Relaxed structures: P-1 HfZrO4(101) [baddeleyite (-101)] on P21/m TiS3(001)

1 cell of HfZrO4(101) on 2 of TiS3(001), with [010] along [100]; the film is strained by +1.0% and −4.0% in the plane and +2.1% along its normal. The learned potential PET-MAD placed the film on the substrate, for up to three pairs of terminations. DFT then relaxed up to 6 Å on each side of the interface, with the rest of the substrate held and the rest of the film rigid, and the same atoms of each slab alone.

The interface (10 Hf, 40 O, 36 S, 12 Ti and 10 Zr atoms), relaxed in r2SCAN+rVV10:
108
Lattice="0 4.9879 0 -6.8057 0 0 0 0 60.48" pbc="T T F"
S -5.961 1.92 7.712
S -2.558 1.92 7.712
S -5.95 4.876 7.708
S -2.547 4.876 7.708
Ti -4.253 0.905 9.208
Ti -0.851 0.905 9.208
S -4.253 3.399 10.108
S -0.85 3.399 10.108
S -5.954 0.9 10.972
S -2.551 0.9 10.972
Ti -5.955 3.394 11.867
Ti -2.552 3.394 11.867
S -4.253 2.369 13.356
S -0.851 2.369 13.356
S -4.253 4.398 13.384
S -0.851 4.398 13.384
S -5.955 1.03 16.418
S -2.552 1.03 16.418
S -5.955 3.06 16.445
S -2.552 3.06 16.445
Ti -4.253 2.034 17.934
Ti -0.851 2.034 17.934
S -4.253 4.532 18.831
S -0.851 4.532 18.831
S -5.955 2.034 19.707
S -2.552 2.034 19.707
Ti -5.955 4.531 20.604
Ti -2.552 4.531 20.604
S -4.253 0.547 22.12
S -0.851 0.547 22.12
S -4.253 3.506 22.093
S -0.851 3.506 22.093
S -5.955 2.167 25.155
S -2.552 2.167 25.155
S -5.955 4.196 25.182
S -2.552 4.196 25.182
Ti -4.253 3.171 26.671
Ti -0.851 3.171 26.671
S -4.244 0.667 27.556
S -0.857 0.684 27.571
S -5.952 3.173 28.437
S -2.554 3.176 28.445
Ti -5.938 0.674 29.325
Ti -2.57 0.685 29.345
S -4.28 1.783 30.697
S -0.829 1.694 30.818
S -0.837 4.647 30.841
S -4.248 4.754 30.962
O -2.72 2.965 32.814
Hf -0.906 3.561 33.549
O -5.742 2.523 33.556
O -6.081 4.921 33.772
Hf -4.178 3.804 33.937
O -2.271 4.913 34.247
O -1.066 2.313 35.022
Zr -5.926 1.373 35.281
O -3.909 2.473 35.493
O -4.352 4.966 35.788
Zr -2.395 0.996 35.971
O -0.5 0.171 36.365
O -6.055 2.698 36.924
Hf -4.18 3.493 37.416
O -2.146 2.472 37.584
O -2.627 4.908 37.808
Hf -0.598 3.874 37.938
O -5.498 4.632 38.481
O -4.298 2.133 38.892
Zr -2.384 1.413 39.453
O -0.361 2.444 39.615
O -0.864 4.956 39.818
Zr -5.648 0.997 39.981
O -3.736 0.277 40.537
O -2.536 2.77 40.949
Hf -0.612 3.507 41.465
O -5.386 2.483 41.631
O -5.909 4.926 41.857
Hf -3.882 3.904 42.021
O -1.957 4.644 42.534
O -0.757 2.145 42.945
Zr -5.649 1.425 43.506
O -3.626 2.457 43.668
O -4.129 4.968 43.872
Zr -2.108 1.01 44.034
O -0.196 0.289 44.59
O -5.801 2.782 45.002
Hf -3.877 3.52 45.519
O -1.846 2.495 45.684
O -2.369 4.938 45.911
Hf -0.342 3.916 46.074
O -5.223 4.657 46.588
O -4.022 2.157 46.999
Zr -2.127 1.419 47.587
O -0.103 2.466 47.717
O -0.566 4.986 47.915
Zr -5.349 1.026 48.084
O -3.486 0.238 48.624
O -2.233 2.73 49.157
Hf -0.317 3.543 49.528
O -5.16 2.538 49.715
O -5.646 0.013 50.04
Hf -3.612 3.893 50.245
O -1.649 4.824 50.507
O -0.449 2.455 51.206
Zr -5.356 1.347 51.609
O -3.466 2.474 51.785
O -3.795 0.054 51.949
Zr -1.809 1.126 51.942
O -0.032 0.66 52.831

The strained slab of P-1 HfZrO4(101) [baddeleyite (-101)] alone (10 Hf, 40 O and 10 Zr atoms), relaxed in r2SCAN+rVV10:
60
Lattice="0 4.9879 0 -6.8057 0 0 0 0 33.6" pbc="T T F"
O -2.684 3.119 6.742
O -5.74 2.537 7.594
Hf -0.912 3.59 7.601
O -6.056 4.935 7.761
Hf -4.164 3.806 7.947
O -2.258 4.912 8.341
O -1.077 2.326 9.042
Zr -5.92 1.381 9.298
O -3.896 2.489 9.507
O -4.36 4.981 9.82
Zr -2.4 1.015 10.024
O -0.491 0.195 10.404
O -6.05 2.716 10.944
Hf -4.183 3.51 11.444
O -2.142 2.494 11.621
O -2.627 4.924 11.847
Hf -0.59 3.891 11.97
O -5.493 4.649 12.515
O -4.293 2.15 12.926
Zr -2.379 1.43 13.487
O -0.356 2.462 13.649
O -0.859 4.973 13.852
Zr -5.644 1.014 14.015
O -3.731 0.294 14.571
O -2.531 2.787 14.983
Hf -0.607 3.525 15.499
O -5.381 2.5 15.664
O -5.905 4.943 15.891
Hf -3.878 3.921 16.055
O -1.953 4.661 16.568
O -0.753 2.162 16.979
Zr -5.645 1.442 17.54
O -3.621 2.474 17.702
O -4.124 4.985 17.906
Zr -2.103 1.027 18.068
O -0.191 0.306 18.624
O -5.797 2.799 19.036
Hf -3.872 3.537 19.553
O -1.841 2.512 19.718
O -2.364 4.955 19.945
Hf -0.337 3.934 20.108
O -5.218 4.674 20.622
O -4.018 2.174 21.032
Zr -2.122 1.436 21.621
O -0.099 2.483 21.751
O -0.561 0.015 21.949
Zr -5.345 1.044 22.117
O -3.481 0.256 22.658
O -2.229 2.747 23.191
Hf -0.312 3.56 23.562
O -5.155 2.555 23.749
O -5.641 0.031 24.074
Hf -3.607 3.911 24.279
O -1.644 4.841 24.541
O -0.445 2.472 25.24
Zr -5.352 1.364 25.643
O -3.461 2.491 25.819
O -3.791 0.071 25.983
Zr -1.804 1.143 25.976
O -0.028 0.677 26.864

The interface (10 Hf, 40 O, 36 S, 12 Ti and 10 Zr atoms), relaxed in r2SCAN+rVV10:
108
Lattice="0 4.9879 0 -6.8057 0 0 0 0 60.48" pbc="T T F"
S -5.961 1.92 7.696
S -2.558 1.92 7.696
S -5.95 4.876 7.692
S -2.547 4.876 7.692
Ti -4.253 0.905 9.192
Ti -0.851 0.905 9.192
S -4.253 3.399 10.092
S -0.85 3.399 10.092
S -5.954 0.9 10.956
S -2.551 0.9 10.956
Ti -5.955 3.394 11.852
Ti -2.552 3.394 11.852
S -4.253 2.369 13.341
S -0.851 2.369 13.341
S -4.253 4.398 13.368
S -0.851 4.398 13.368
S -5.955 1.03 16.402
S -2.552 1.03 16.402
S -5.955 3.06 16.43
S -2.552 3.06 16.43
Ti -4.253 2.034 17.918
Ti -0.851 2.034 17.918
S -4.253 4.532 18.816
S -0.851 4.532 18.816
S -5.955 2.034 19.691
S -2.552 2.034 19.691
Ti -5.955 4.531 20.589
Ti -2.552 4.531 20.589
S -4.253 0.547 22.105
S -0.851 0.547 22.105
S -4.253 3.506 22.077
S -0.851 3.506 22.077
S -5.955 2.167 25.139
S -2.552 2.167 25.139
S -5.955 4.196 25.166
S -2.552 4.196 25.166
Ti -4.253 3.171 26.655
Ti -0.851 3.171 26.655
S -0.842 0.692 27.541
S -4.26 0.675 27.555
S -5.957 3.167 28.429
S -2.55 3.169 28.421
Ti -5.972 0.672 29.329
Ti -2.537 0.685 29.309
S -0.877 4.568 30.687
S -4.245 1.693 30.828
S -4.227 4.647 30.801
S -0.849 1.598 30.939
O -6.121 3.411 32.824
Zr -4.301 2.835 33.587
O -2.344 3.878 33.614
O -2.671 1.457 33.795
Zr -0.777 2.581 33.956
O -5.681 1.476 34.297
O -4.475 4.101 35.061
Hf -2.522 0.045 35.32
O -0.492 3.941 35.526
O -0.961 1.413 35.833
Hf -5.803 0.411 36.004
O -3.898 1.235 36.381
O -2.648 3.718 36.942
Zr -0.776 2.925 37.465
O -5.561 3.956 37.628
O -6.02 1.487 37.829
Zr -4.005 2.533 37.963
O -2.107 1.791 38.543
O -0.906 4.284 38.955
Hf -5.788 0.033 39.471
O -3.757 3.997 39.636
O -4.28 1.452 39.863
Hf -2.253 0.43 40.027
O -0.328 1.17 40.54
O -5.933 3.659 40.951
Zr -4.02 2.938 41.512
O -1.996 3.97 41.674
O -2.5 1.494 41.877
Zr -0.478 2.523 42.04
O -5.372 1.803 42.596
O -4.172 4.296 43.008
Hf -2.247 0.046 43.524
O -0.216 4.009 43.69
O -0.739 1.464 43.917
Hf -5.518 0.442 44.08
O -3.593 1.182 44.593
O -2.393 3.671 45.004
Zr -0.479 2.951 45.565
O -5.261 3.983 45.727
O -5.765 1.506 45.931
Zr -3.743 2.536 46.093
O -1.831 1.815 46.65
O -0.631 4.308 47.061
Hf -5.535 0.074 47.61
O -3.497 4.024 47.736
O -3.979 1.471 47.956
Hf -1.947 0.454 48.137
O -0.079 1.249 48.637
O -5.631 3.764 49.174
Zr -3.723 2.948 49.56
O -1.764 3.973 49.761
O -2.232 1.472 50.071
Zr -0.207 2.59 50.281
O -5.056 1.643 50.542
O -3.861 4.03 51.251
Hf -1.951 0.161 51.634
O -0.068 4.033 51.822
Hf -5.207 0.371 51.977
O -0.393 1.444 51.99
O -3.436 0.84 52.843

The strained slab of P-1 HfZrO4(101) [baddeleyite (-101)] alone (10 Hf, 40 O and 10 Zr atoms), relaxed in r2SCAN+rVV10:
60
Lattice="0 4.9879 0 -6.8057 0 0 0 0 33.6" pbc="T T F"
O -6.088 3.265 6.74
Zr -4.307 2.808 7.621
O -2.34 3.865 7.636
O -2.653 1.445 7.78
Zr -0.763 2.58 7.954
O -5.672 1.486 8.376
O -4.484 4.093 9.065
Hf -2.516 0.037 9.327
O -0.481 3.925 9.529
O -0.968 1.397 9.854
Hf -5.808 0.392 10.043
O -3.891 1.21 10.409
O -2.645 3.698 10.949
Zr -0.779 2.906 11.481
O -5.559 3.934 11.652
O -6.02 1.469 11.857
Zr -3.999 2.513 11.984
O -2.103 1.772 12.565
O -0.903 4.264 12.977
Hf -5.784 0.014 13.493
O -3.753 3.977 13.659
O -4.276 1.433 13.885
Hf -2.249 0.411 14.049
O -0.324 1.151 14.562
O -5.93 3.64 14.973
Zr -4.016 2.919 15.534
O -1.993 3.951 15.696
O -2.496 1.475 15.9
Zr -0.475 2.504 16.062
O -5.368 1.784 16.618
O -4.168 4.277 17.03
Hf -2.244 0.026 17.547
O -0.212 3.99 17.712
O -0.736 1.445 17.939
Hf -5.515 0.423 18.102
O -3.59 1.163 18.616
O -2.389 3.652 19.026
Zr -0.476 2.932 19.587
O -5.258 3.964 19.749
O -5.761 1.487 19.953
Zr -3.74 2.516 20.115
O -1.828 1.796 20.672
O -0.628 4.289 21.083
Hf -5.531 0.055 21.632
O -3.493 4.005 21.758
O -3.976 1.452 21.978
Hf -1.943 0.435 22.16
O -0.075 1.23 22.659
O -5.628 3.745 23.196
Zr -3.719 2.929 23.582
O -1.76 3.954 23.783
O -2.228 1.453 24.093
Zr -0.203 2.571 24.303
O -5.052 1.624 24.564
O -3.857 4.011 25.273
Hf -1.947 0.142 25.656
O -0.065 4.013 25.844
Hf -5.203 0.352 25.999
O -0.389 1.424 26.013
O -3.432 0.821 26.865
